Relaxed structures from a DFT study of the reaction Ta-O-H* + HfCl4 → Ta-O-HfCl3* + HCl (next cycle's ligand exchange; following O-H* + TaCl5 → O-TaCl4* + HCl and then O-TaCl4* + H2O → O-TaCl3(OH)* + HCl and then O-TaCl3(OH)* + H2O → O-TaCl2(OH)2* + HCl and then O-TaCl2(OH)2* + H2O → O-TaCl(OH)3* + HCl and then O-TaCl(OH)3* + H2O → O-Ta(OH)4* + HCl; the grafted Ta is bonded to one O and one OH of the surface) on α-cristobalite SiO2(101) with 4.9 single silanols per nm²

They can include metastable forms and reference structures, such as a clean host or a free molecule. Learned potentials proposed many of the starting structures, and made any amorphous part.

A slab (H19O68Si32Ta), relaxed in r2SCAN+rVV10 with the first 40 atoms held:
120
Lattice="12.8567 0 0 -2.0524 12.6918 0 0 0 25" pbc="T T F"
H 7.08 2.814 6
H 3.353 5.987 6
H -0.375 9.16 6
H 8.755 12.333 6
H 1.73 0.184 6.474
H 10.859 3.357 6.474
H 7.132 6.53 6.474
H 3.405 9.703 6.474
O 5.86 1.102 7.332
O 2.133 4.275 7.332
O 11.262 7.448 7.332
O 7.535 10.621 7.332
Si 6.589 2.542 7.355
Si 2.862 5.715 7.355
Si -0.866 8.888 7.355
Si 8.264 12.061 7.355
Si 2.254 0.294 7.843
O 9.266 0.518 7.774
Si 11.383 3.467 7.843
O 5.539 3.691 7.774
Si 7.656 6.64 7.843
O 1.812 6.864 7.774
Si 3.929 9.813 7.843
O 10.942 10.037 7.774
O 0 2.816 7.898
O 9.129 5.989 7.898
O 5.402 9.162 7.898
O 1.675 12.335 7.898
Si 5.232 0.017 8.345
O 2.383 1.84 8.29
Si 1.505 3.19 8.345
O 11.512 5.013 8.29
Si 10.634 6.363 8.345
O 7.785 8.186 8.29
Si 6.907 9.536 8.345
O 4.058 11.358 8.29
O 7.806 2.577 8.414
O 4.078 5.75 8.414
O 0.351 8.923 8.414
O 9.48 12.096 8.414
Si 9.108 1.721 8.853
O 10.407 2.678 8.864
Si 5.377 4.89 8.852
O 6.677 5.85 8.863
Si 1.651 8.062 8.852
O 2.952 9.021 8.863
Si 10.782 11.237 8.856
O -0.776 12.196 8.863
O 5.221 0.678 9.814
O 1.52 3.855 9.81
O 10.656 7.015 9.819
O 6.898 10.181 9.827
O 5.196 4.294 10.343
O 1.472 7.459 10.34
O 8.943 1.154 10.362
O 10.606 10.663 10.358
O 0.073 2.214 11.247
O 9.149 5.405 11.235
Si 4.545 0.482 11.264
Si 0.848 3.637 11.253
Si 9.966 6.804 11.254
O 5.432 8.587 11.311
Si 6.241 9.989 11.285
O 1.708 11.761 11.28
O 3.554 1.708 11.601
O -0.182 4.846 11.566
O 8.967 8.033 11.568
O 5.245 11.218 11.623
Si 9.424 1.413 11.888
Si 5.657 4.537 11.877
Si 1.922 7.719 11.875
Si 11.081 10.895 11.894
O 10.884 0.809 12.187
O 9.526 2.986 12.227
O 7.128 3.937 12.161
O 5.786 6.119 12.178
O 3.387 7.102 12.174
O 2.053 9.293 12.17
O -0.312 10.285 12.171
O -1.667 12.467 12.236
O 5.749 0.522 12.346
Si 12.445 1.166 12.393
O 2.006 3.696 12.373
Si 8.67 4.347 12.371
O 11.112 6.809 12.396
Si 4.937 7.471 12.377
O 7.419 10.013 12.392
Si 1.243 10.674 12.4
Si -0.41 5.952 12.729
Si 8.737 9.138 12.732
Si 5.017 12.384 12.718
Si 3.308 2.814 12.772
O 4.602 3.796 12.849
O 0.851 6.961 12.826
O 10.011 10.126 12.843
O 8.357 0.653 12.851
O 8.912 5.017 13.839
O 1.59 11.264 13.848
O -0.136 1.832 13.852
O 5.181 8.038 13.895
O -0.752 5.213 14.141
O 8.365 8.388 14.132
H 0.788 1.816 14.15
O 2.91 2.136 14.174
H 9.827 4.988 14.156
H 6.104 8.155 14.167
O 4.677 11.705 14.179
H -0.339 4.358 14.308
H 8.745 7.516 14.285
H 3.52 1.488 14.625
H 3.984 8.952 14.768
H 5.298 11.737 14.919
O 3.283 9.495 15.177
O 4.554 0.516 15.407
Ta 2.658 11.221 15.492
H 5.254 1.07 15.759
O 1.278 10.89 16.724
O 4.147 11.54 16.742
H 1.068 10.029 17.093
H 4.105 12.19 17.445

A slab (H19O68Si32Ta), relaxed in r2SCAN+rVV10 with the first 40 atoms held:
120
Lattice="12.8567 0 0 -2.0524 12.6918 0 0 0 25" pbc="T T F"
H 7.08 2.814 6
H 3.353 5.987 6
H -0.375 9.16 6
H 8.755 12.333 6
H 1.73 0.184 6.474
H 10.859 3.357 6.474
H 7.132 6.53 6.474
H 3.405 9.703 6.474
O 5.86 1.102 7.332
O 2.133 4.275 7.332
O 11.262 7.448 7.332
O 7.535 10.621 7.332
Si 6.589 2.542 7.355
Si 2.862 5.715 7.355
Si -0.866 8.888 7.355
Si 8.264 12.061 7.355
Si 2.254 0.294 7.843
O 9.266 0.518 7.774
Si 11.383 3.467 7.843
O 5.539 3.691 7.774
Si 7.656 6.64 7.843
O 1.812 6.864 7.774
Si 3.929 9.813 7.843
O 10.942 10.037 7.774
O 0 2.816 7.898
O 9.129 5.989 7.898
O 5.402 9.162 7.898
O 1.675 12.335 7.898
Si 5.232 0.017 8.345
O 2.383 1.84 8.29
Si 1.505 3.19 8.345
O 11.512 5.013 8.29
Si 10.634 6.363 8.345
O 7.785 8.186 8.29
Si 6.907 9.536 8.345
O 4.058 11.358 8.29
O 7.806 2.577 8.414
O 4.078 5.75 8.414
O 0.351 8.923 8.414
O 9.48 12.096 8.414
Si 9.108 1.72 8.853
O 10.406 2.678 8.864
Si 5.377 4.89 8.852
O 6.677 5.85 8.863
Si 1.651 8.062 8.851
O 2.951 9.021 8.863
Si 10.782 11.237 8.854
O -0.777 12.196 8.863
O 5.223 0.686 9.81
O 1.517 3.848 9.816
O 10.649 7.015 9.821
O 6.897 10.185 9.825
O 5.199 4.297 10.344
O 1.478 7.456 10.338
O 8.944 1.145 10.358
O 10.61 10.652 10.351
Si 4.549 0.494 11.26
O 0.057 2.231 11.268
Si 0.847 3.644 11.264
O 9.154 5.41 11.254
Si 9.966 6.811 11.262
O 5.44 8.59 11.315
Si 6.24 9.997 11.283
O 1.709 11.774 11.273
O 3.558 1.718 11.599
O -0.166 4.865 11.579
O 8.97 8.042 11.58
O 5.236 11.22 11.615
Si 9.424 1.404 11.886
Si 5.667 4.542 11.875
Si 1.936 7.723 11.869
Si 11.092 10.895 11.882
O 2.075 9.3 12.148
O 10.882 0.792 12.187
O 9.534 2.978 12.211
O 7.134 3.932 12.155
O 5.799 6.124 12.176
O 3.398 7.102 12.172
O -0.301 10.285 12.163
O -1.653 12.47 12.204
O 5.752 0.533 12.341
Si 12.442 1.157 12.394
O 2.004 3.689 12.39
Si 8.678 4.336 12.377
O 11.119 6.824 12.398
Si 4.947 7.473 12.38
O 7.423 10.03 12.385
Si 1.256 10.673 12.38
Si -0.4 5.978 12.735
Si 8.741 9.16 12.732
Si 5.012 12.382 12.717
Si 3.32 2.821 12.774
O 4.606 3.81 12.848
O 0.863 6.983 12.829
O 10.023 10.138 12.84
O 8.354 0.652 12.852
O 1.608 11.25 13.837
O -0.139 1.779 13.871
O 8.917 4.978 13.855
O 5.189 8.039 13.899
O 8.36 8.435 14.143
H 0.79 1.788 14.152
O 2.946 2.135 14.182
H 9.829 4.948 14.175
O -0.746 5.259 14.156
H 6.113 8.159 14.163
O 4.683 11.667 14.161
H -0.236 4.484 14.407
H 8.819 7.621 14.37
H 3.574 1.509 14.63
H 3.98 8.935 14.827
H 5.179 11.89 14.961
O 3.272 9.451 15.257
O 4.573 0.48 15.441
Ta 2.63 11.19 15.494
H 5.183 0.945 16.02
O 1.26 10.792 16.718
O 4.123 11.649 16.722
H 0.687 11.437 17.138
H 4.519 10.917 17.202

A slab (H19O68Si32Ta), relaxed in r2SCAN+rVV10 with the first 40 atoms held:
120
Lattice="12.8567 0 0 -2.0524 12.6918 0 0 0 25" pbc="T T F"
H 7.08 2.814 6
H 3.353 5.987 6
H -0.375 9.16 6
H 8.755 12.333 6
H 1.73 0.184 6.474
H 10.859 3.357 6.474
H 7.132 6.53 6.474
H 3.405 9.703 6.474
O 5.86 1.102 7.332
O 2.133 4.275 7.332
O 11.262 7.448 7.332
O 7.535 10.621 7.332
Si 6.589 2.542 7.355
Si 2.862 5.715 7.355
Si -0.866 8.888 7.355
Si 8.264 12.061 7.355
Si 2.254 0.294 7.843
O 9.266 0.518 7.774
Si 11.383 3.467 7.843
O 5.539 3.691 7.774
Si 7.656 6.64 7.843
O 1.812 6.864 7.774
Si 3.929 9.813 7.843
O 10.942 10.037 7.774
O 0 2.816 7.898
O 9.129 5.989 7.898
O 5.402 9.162 7.898
O 1.675 12.335 7.898
Si 5.232 0.017 8.345
O 2.383 1.84 8.29
Si 1.505 3.19 8.345
O 11.512 5.013 8.29
Si 10.634 6.363 8.345
O 7.785 8.186 8.29
Si 6.907 9.536 8.345
O 4.058 11.358 8.29
O 7.806 2.577 8.414
O 4.078 5.75 8.414
O 0.351 8.923 8.414
O 9.48 12.096 8.414
Si 9.107 1.72 8.854
O 10.407 2.677 8.864
Si 5.377 4.89 8.851
O 6.677 5.851 8.863
Si 1.651 8.063 8.851
O 2.952 9.021 8.864
Si 10.782 11.237 8.855
O -0.776 12.196 8.863
O 5.221 0.681 9.812
O 1.521 3.849 9.814
O 10.655 7.017 9.818
O 6.896 10.182 9.826
O 5.198 4.298 10.344
O 1.474 7.456 10.337
O 8.942 1.153 10.363
O 10.606 10.66 10.356
O 9.155 5.401 11.236
Si 4.549 0.487 11.263
O 0.068 2.212 11.252
Si 0.848 3.633 11.258
Si 9.967 6.803 11.255
O 5.432 8.588 11.312
Si 6.239 9.992 11.284
O 1.712 11.765 11.281
O 3.555 1.709 11.6
O -0.176 4.844 11.571
O 8.965 8.029 11.571
O 5.238 11.218 11.618
Si 9.42 1.409 11.892
Si 5.661 4.542 11.876
Si 1.926 7.713 11.872
Si 11.082 10.891 11.891
O 10.88 0.801 12.189
O 9.526 2.982 12.231
O 7.131 3.939 12.159
O 5.791 6.124 12.181
O 3.391 7.097 12.172
O 2.06 9.29 12.161
O -0.309 10.284 12.166
O -1.667 12.463 12.233
O 5.754 0.531 12.343
Si 12.44 1.16 12.393
O 2.003 3.683 12.384
Si 8.674 4.345 12.373
O 11.116 6.812 12.392
Si 4.939 7.473 12.38
O 7.421 10.017 12.387
Si 1.248 10.667 12.387
Si -0.408 5.955 12.73
Si 8.735 9.14 12.731
Si 5.013 12.378 12.721
Si 3.317 2.814 12.773
O 4.602 3.804 12.845
O 0.855 6.961 12.824
O 10.014 10.122 12.841
O 8.353 0.65 12.854
O 8.915 5.018 13.839
O 1.6 11.245 13.844
O -0.139 1.815 13.858
O 5.179 8.044 13.897
H 0.788 1.812 14.145
O -0.758 5.222 14.143
O 8.358 8.397 14.134
O 2.94 2.131 14.181
H 9.828 4.987 14.159
H 6.104 8.171 14.159
O 4.684 11.661 14.162
H -0.324 4.383 14.332
H 8.745 7.529 14.296
H 3.567 1.504 14.631
H 3.974 8.938 14.833
H 5.162 11.897 14.971
O 3.268 9.453 15.268
O 4.567 0.481 15.437
Ta 2.622 11.19 15.5
H 5.177 0.949 16.015
O 1.259 10.797 16.732
O 4.123 11.659 16.718
H 4.525 10.93 17.197
H 0.684 11.439 17.153

A slab (Cl4H19HfO68Si32Ta), relaxed in r2SCAN+rVV10 with the first 40 atoms held:
125
Lattice="12.8567 0 0 -2.0524 12.6918 0 0 0 25" pbc="T T F"
H 7.08 2.814 6
H 3.353 5.987 6
H -0.375 9.16 6
H 8.755 12.333 6
H 1.73 0.184 6.474
H 10.859 3.357 6.474
H 7.132 6.53 6.474
H 3.405 9.703 6.474
O 5.86 1.102 7.332
O 2.133 4.275 7.332
O 11.262 7.448 7.332
O 7.535 10.621 7.332
Si 6.589 2.542 7.355
Si 2.862 5.715 7.355
Si -0.866 8.888 7.355
Si 8.264 12.061 7.355
Si 2.254 0.294 7.843
O 9.266 0.518 7.774
Si 11.383 3.467 7.843
O 5.539 3.691 7.774
Si 7.656 6.64 7.843
O 1.812 6.864 7.774
Si 3.929 9.813 7.843
O 10.942 10.037 7.774
O 0 2.816 7.898
O 9.129 5.989 7.898
O 5.402 9.162 7.898
O 1.675 12.335 7.898
Si 5.232 0.017 8.345
O 2.383 1.84 8.29
Si 1.505 3.19 8.345
O 11.512 5.013 8.29
Si 10.634 6.363 8.345
O 7.785 8.186 8.29
Si 6.907 9.536 8.345
O 4.058 11.358 8.29
O 7.806 2.577 8.414
O 4.078 5.75 8.414
O 0.351 8.923 8.414
O 9.48 12.096 8.414
Si 9.106 1.721 8.846
Si 5.375 4.892 8.841
Si 1.655 8.061 8.848
O 10.408 2.675 8.866
O 6.68 5.846 8.866
O 2.95 9.027 8.864
Si 10.784 11.237 8.86
O -0.775 12.197 8.863
O 5.216 0.686 9.815
O 1.52 3.846 9.816
O 10.66 6.959 9.845
O 6.892 10.204 9.82
O 8.908 1.136 10.336
O 5.154 4.288 10.32
O 1.516 7.428 10.326
O 10.643 10.663 10.367
Si 4.611 0.434 11.285
O 0.178 2.16 11.288
Si 0.904 3.605 11.284
Si 10.067 6.742 11.329
O 5.581 8.473 11.257
Si 6.303 9.919 11.293
O 1.788 11.706 11.279
O 9.275 5.335 11.398
O 9.056 7.961 11.648
O 3.589 1.607 11.718
O -0.132 4.785 11.653
O 5.22 11.039 11.742
Si 9.47 1.312 11.844
Si 5.747 4.473 11.81
Si 2.039 7.655 11.842
O 7.195 3.779 11.927
Si -1.702 10.859 11.899
O 10.945 0.688 11.984
O 3.514 7.038 12.098
O 2.17 9.234 12.131
O -0.23 10.235 12.143
O 5.931 6.036 12.17
O 5.837 0.461 12.334
O 9.579 2.861 12.278
Si 5.067 7.383 12.337
O -1.58 12.423 12.28
Si 12.459 1.09 12.365
O 2.113 3.674 12.355
Si 8.687 4.204 12.39
O 11.253 6.786 12.424
O 7.512 9.975 12.358
Si 1.331 10.589 12.359
O 8.46 0.489 12.799
Si 3.413 2.822 12.772
O 4.715 3.768 12.83
Si -0.276 5.929 12.804
O 0.998 6.922 12.824
Si 8.816 9.111 12.762
Si 5.075 12.29 12.752
O 10.105 10.082 12.856
O 5.307 7.977 13.846
O 1.717 11.136 13.833
O 12.501 1.737 13.853
O 8.742 4.817 13.892
H 6.231 8.06 14.133
O 8.398 8.438 14.187
H 0.486 1.759 14.319
O 3.144 2.183 14.253
O -0.377 5.288 14.28
O 4.789 11.74 14.288
H 11.928 4.512 14.409
H 8.921 7.701 14.517
H 8.436 4.244 14.606
H 4.236 8.882 14.78
H 4.096 0.939 14.864
H 5.165 12.389 14.927
H 3.379 2.752 15.014
O 3.554 9.421 15.241
Ta 2.777 11.082 15.43
O 4.672 0.41 15.461
Cl 7.502 1.778 15.671
Cl 4.615 3.406 16.737
O 1.47 10.685 16.678
O 4.041 11.852 16.891
Hf 5.606 1.266 17.203
H 1.223 11.338 17.366
H 4.443 11.326 17.588
Cl 3.652 0.528 18.453
Cl 6.98 1.407 19.099

A slab (Cl4H19HfO68Si32Ta), relaxed in r2SCAN+rVV10 with the first 40 atoms held:
125
Lattice="12.8567 0 0 -2.0524 12.6918 0 0 0 25" pbc="T T F"
H 7.08 2.814 6
H 3.353 5.987 6
H -0.375 9.16 6
H 8.755 12.333 6
H 1.73 0.184 6.474
H 10.859 3.357 6.474
H 7.132 6.53 6.474
H 3.405 9.703 6.474
O 5.86 1.102 7.332
O 2.133 4.275 7.332
O 11.262 7.448 7.332
O 7.535 10.621 7.332
Si 6.589 2.542 7.355
Si 2.862 5.715 7.355
Si -0.866 8.888 7.355
Si 8.264 12.061 7.355
Si 2.254 0.294 7.843
O 9.266 0.518 7.774
Si 11.383 3.467 7.843
O 5.539 3.691 7.774
Si 7.656 6.64 7.843
O 1.812 6.864 7.774
Si 3.929 9.813 7.843
O 10.942 10.037 7.774
O 0 2.816 7.898
O 9.129 5.989 7.898
O 5.402 9.162 7.898
O 1.675 12.335 7.898
Si 5.232 0.017 8.345
O 2.383 1.84 8.29
Si 1.505 3.19 8.345
O 11.512 5.013 8.29
Si 10.634 6.363 8.345
O 7.785 8.186 8.29
Si 6.907 9.536 8.345
O 4.058 11.358 8.29
O 7.806 2.577 8.414
O 4.078 5.75 8.414
O 0.351 8.923 8.414
O 9.48 12.096 8.414
Si 9.103 1.721 8.843
Si 5.375 4.892 8.84
Si 1.654 8.061 8.85
O 10.409 2.672 8.867
O 6.68 5.846 8.865
O 2.95 9.026 8.863
Si 10.784 11.239 8.862
O -0.775 12.198 8.863
O 5.222 0.685 9.816
O 1.535 3.827 9.824
O 10.664 6.958 9.845
O 6.9 10.203 9.82
O 8.877 1.134 10.327
O 5.155 4.287 10.316
O 1.511 7.429 10.328
O 10.644 10.684 10.379
O 5.59 8.455 11.24
Si 4.624 0.425 11.287
O 0.187 2.159 11.32
Si 0.935 3.594 11.3
Si 10.089 6.726 11.336
Si 6.31 9.901 11.289
O 1.799 11.698 11.272
O 9.319 5.307 11.4
O 3.606 1.595 11.732
O -0.1 4.776 11.656
O 9.061 7.93 11.662
O 5.221 11.012 11.74
Si 9.461 1.288 11.824
Si 5.766 4.467 11.799
Si 2.04 7.651 11.844
O 10.936 0.649 11.908
O 7.216 3.775 11.89
Si -1.71 10.86 11.916
O 3.518 7.034 12.085
O 2.164 9.229 12.14
O 5.943 6.029 12.166
O -0.231 10.254 12.152
O 5.852 0.442 12.335
O 9.583 2.828 12.285
Si 5.072 7.371 12.326
Si 12.425 1.089 12.358
O 2.141 3.659 12.374
Si 8.704 4.183 12.385
O 11.282 6.788 12.421
O 7.516 9.95 12.358
Si 1.335 10.591 12.361
O -1.621 12.416 12.352
O 8.474 0.454 12.794
Si 3.445 2.808 12.79
O 4.745 3.76 12.825
Si -0.261 5.913 12.809
O 1.009 6.916 12.834
Si 8.818 9.084 12.768
Si 5.083 12.262 12.753
O 10.106 10.056 12.861
O 12.457 1.838 13.803
O 5.305 7.972 13.834
O 1.726 11.147 13.83
O 8.728 4.799 13.884
H 6.226 8.041 14.132
O 8.4 8.424 14.198
O 3.241 2.174 14.276
H -0.553 4.293 14.314
O -0.417 5.244 14.266
O 4.805 11.708 14.287
H 8.926 7.693 14.538
H 12.298 1.329 14.601
H 8.465 4.215 14.605
H 4.222 8.867 14.771
H 4.172 0.956 14.889
H 5.193 12.351 14.927
H 3.439 2.761 15.029
O 3.537 9.4 15.231
Ta 2.786 11.075 15.426
O 4.745 0.403 15.474
Cl 7.649 1.648 15.736
O 1.465 10.7 16.669
Cl 4.8 3.384 16.759
O 4.064 11.787 16.905
Hf 5.694 1.21 17.23
H 1.24 11.355 17.364
H 4.446 11.242 17.598
Cl 3.706 0.531 18.46
Cl 7.046 1.292 19.148

A slab (Cl4H19HfO68Si32Ta), relaxed in r2SCAN+rVV10 with the first 40 atoms held:
125
Lattice="12.8567 0 0 -2.0524 12.6918 0 0 0 25" pbc="T T F"
H 7.08 2.814 6
H 3.353 5.987 6
H -0.375 9.16 6
H 8.755 12.333 6
H 1.73 0.184 6.474
H 10.859 3.357 6.474
H 7.132 6.53 6.474
H 3.405 9.703 6.474
O 5.86 1.102 7.332
O 2.133 4.275 7.332
O 11.262 7.448 7.332
O 7.535 10.621 7.332
Si 6.589 2.542 7.355
Si 2.862 5.715 7.355
Si -0.866 8.888 7.355
Si 8.264 12.061 7.355
Si 2.254 0.294 7.843
O 9.266 0.518 7.774
Si 11.383 3.467 7.843
O 5.539 3.691 7.774
Si 7.656 6.64 7.843
O 1.812 6.864 7.774
Si 3.929 9.813 7.843
O 10.942 10.037 7.774
O 0 2.816 7.898
O 9.129 5.989 7.898
O 5.402 9.162 7.898
O 1.675 12.335 7.898
Si 5.232 0.017 8.345
O 2.383 1.84 8.29
Si 1.505 3.19 8.345
O 11.512 5.013 8.29
Si 10.634 6.363 8.345
O 7.785 8.186 8.29
Si 6.907 9.536 8.345
O 4.058 11.358 8.29
O 7.806 2.577 8.414
O 4.078 5.75 8.414
O 0.351 8.923 8.414
O 9.48 12.096 8.414
Si 9.109 1.724 8.844
Si 1.652 8.062 8.847
O 10.408 2.679 8.865
Si 5.371 4.89 8.853
O 6.679 5.842 8.867
O 2.951 9.024 8.865
Si 10.785 11.238 8.859
O -0.774 12.197 8.862
O 5.243 0.683 9.82
O 1.514 3.874 9.797
O 10.645 6.95 9.849
O 6.895 10.166 9.835
O 8.935 1.146 10.338
O 5.133 4.308 10.342
O 1.481 7.444 10.327
O 10.645 10.669 10.368
O 0.157 2.158 11.219
Si 0.874 3.61 11.247
O 1.795 11.675 11.216
Si 4.594 0.416 11.268
Si 10.031 6.735 11.327
O 5.583 8.414 11.293
Si 6.295 9.865 11.298
O 9.214 5.338 11.383
O -0.175 4.776 11.619
O 9.038 7.971 11.641
O 3.57 1.576 11.701
O 5.191 10.994 11.693
Si 9.464 1.333 11.856
Si 5.677 4.438 11.861
Si 1.982 7.65 11.851
Si -1.718 10.879 11.904
O 7.14 3.772 11.965
O 10.943 0.743 12.063
O 3.455 7.027 12.089
O 2.13 9.223 12.175
O -0.242 10.269 12.169
O 9.519 2.877 12.311
O 2.077 3.675 12.316
O 5.832 5.99 12.29
Si 1.325 10.606 12.341
O -1.598 12.444 12.275
O 5.81 0.413 12.362
Si 12.479 1.133 12.362
Si 8.632 4.226 12.404
O 11.205 6.761 12.435
Si 4.998 7.362 12.383
O 7.483 9.96 12.384
Si 5.081 12.237 12.705
O 8.445 0.453 12.753
Si 3.317 2.767 12.788
Si -0.326 5.894 12.795
O 0.934 6.912 12.818
Si 8.806 9.108 12.771
O 10.082 10.099 12.849
O 4.667 3.656 12.852
O -0.217 1.842 13.814
O 1.768 11.236 13.77
O 8.687 4.885 13.884
O 5.159 8.017 13.881
H 0.678 1.878 14.185
O 2.822 2.178 14.209
O -0.45 5.211 14.247
H 6.065 8.071 14.219
O 8.426 8.429 14.199
H 5.336 0.954 14.31
H -0.635 4.269 14.305
O 4.828 11.676 14.251
H 8.933 7.665 14.493
H 8.396 4.346 14.628
H 3.424 1.674 14.779
H 4.063 8.987 14.868
H 5.352 12.225 14.886
O 4.96 0.665 15.156
O 3.423 9.553 15.354
Ta 2.791 11.283 15.384
Cl 8.004 1.447 15.683
Cl 5.574 3.753 16.303
O 1.381 11.158 16.576
O 4.004 12.019 16.888
Hf 5.916 1.522 16.999
H 1.169 11.876 17.206
H 4.253 11.513 17.669
Cl 3.673 1.245 17.895
Cl 6.989 1.547 19.073

A slab (Cl4H19HfO68Si32Ta), relaxed in r2SCAN+rVV10 with the first 40 atoms held:
125
Lattice="12.8567 0 0 -2.0524 12.6918 0 0 0 25" pbc="T T F"
H 7.08 2.814 6
H 3.353 5.987 6
H -0.375 9.16 6
H 8.755 12.333 6
H 1.73 0.184 6.474
H 10.859 3.357 6.474
H 7.132 6.53 6.474
H 3.405 9.703 6.474
O 5.86 1.102 7.332
O 2.133 4.275 7.332
O 11.262 7.448 7.332
O 7.535 10.621 7.332
Si 6.589 2.542 7.355
Si 2.862 5.715 7.355
Si -0.866 8.888 7.355
Si 8.264 12.061 7.355
Si 2.254 0.294 7.843
O 9.266 0.518 7.774
Si 11.383 3.467 7.843
O 5.539 3.691 7.774
Si 7.656 6.64 7.843
O 1.812 6.864 7.774
Si 3.929 9.813 7.843
O 10.942 10.037 7.774
O 0 2.816 7.898
O 9.129 5.989 7.898
O 5.402 9.162 7.898
O 1.675 12.335 7.898
Si 5.232 0.017 8.345
O 2.383 1.84 8.29
Si 1.505 3.19 8.345
O 11.512 5.013 8.29
Si 10.634 6.363 8.345
O 7.785 8.186 8.29
Si 6.907 9.536 8.345
O 4.058 11.358 8.29
O 7.806 2.577 8.414
O 4.078 5.75 8.414
O 0.351 8.923 8.414
O 9.48 12.096 8.414
Si 1.655 8.069 8.842
Si 9.107 1.719 8.856
O 10.407 2.676 8.865
Si 5.376 4.888 8.85
O 6.675 5.85 8.864
O 2.954 9.026 8.865
Si 10.782 11.235 8.858
O -0.775 12.194 8.863
O 5.225 0.673 9.82
O 1.483 3.853 9.811
O 10.68 6.995 9.825
O 6.888 10.204 9.818
O 5.181 4.278 10.332
O 1.496 7.494 10.34
O 8.931 1.144 10.358
O 10.624 10.635 10.352
O 9.187 5.351 11.23
Si 4.572 0.469 11.279
O 0.118 2.186 11.307
Si 0.851 3.629 11.277
Si 9.992 6.756 11.26
O 5.523 8.543 11.302
Si 6.284 9.976 11.29
O 1.759 11.728 11.287
O 8.986 7.987 11.547
O 3.559 1.666 11.642
O -0.183 4.821 11.63
O 5.248 11.146 11.703
Si 9.442 1.363 11.884
Si 5.692 4.479 11.856
Si 1.973 7.704 11.866
Si -1.744 10.848 11.888
O 10.903 0.738 12.123
O 7.163 3.862 12.073
O 3.452 7.101 12.127
O -0.263 10.249 12.15
O 9.56 2.93 12.249
O 5.838 6.061 12.166
O -1.639 12.417 12.229
O 2.06 3.729 12.338
Si 5.008 7.417 12.337
O 2.121 9.266 12.27
O 5.774 0.501 12.364
Si 12.452 1.107 12.409
Si 8.693 4.287 12.355
O 11.124 6.768 12.413
O 7.489 10.011 12.361
Si 1.28 10.651 12.398
Si 8.773 9.091 12.714
O 8.383 0.596 12.849
Si 3.322 2.821 12.775
O 4.654 3.746 12.846
Si -0.375 5.961 12.772
O 0.893 6.965 12.796
O 10.074 10.043 12.84
Si 5.025 12.348 12.767
O 8.861 4.972 13.82
O -0.213 1.699 13.899
O 5.347 8.003 13.859
O 1.641 11.242 13.857
H 6.312 8.157 13.995
O 8.308 8.336 14.079
H 0.695 1.812 14.214
O 2.873 2.197 14.188
O -0.636 5.334 14.24
H 9.684 4.808 14.294
H 8.695 7.489 14.33
O 4.641 11.742 14.253
H 2.826 9.169 14.359
H 3.507 1.633 14.687
H 5.299 11.176 14.721
H 0.123 5.093 14.779
O 3.253 9.502 15.163
Cl 2.942 6.413 15.266
O 4.637 0.692 15.421
Ta 2.599 11.451 15.532
H 5.317 1.233 15.835
Hf 4.557 7.985 16.038
Cl 6.248 9.837 16.093
Cl 6.262 6.391 16.411
O 1.082 11.112 16.571
O 3.842 11.434 16.924
H 4.68 11.018 17.169
H 1.084 10.908 17.511
Cl 3.763 8.345 18.206
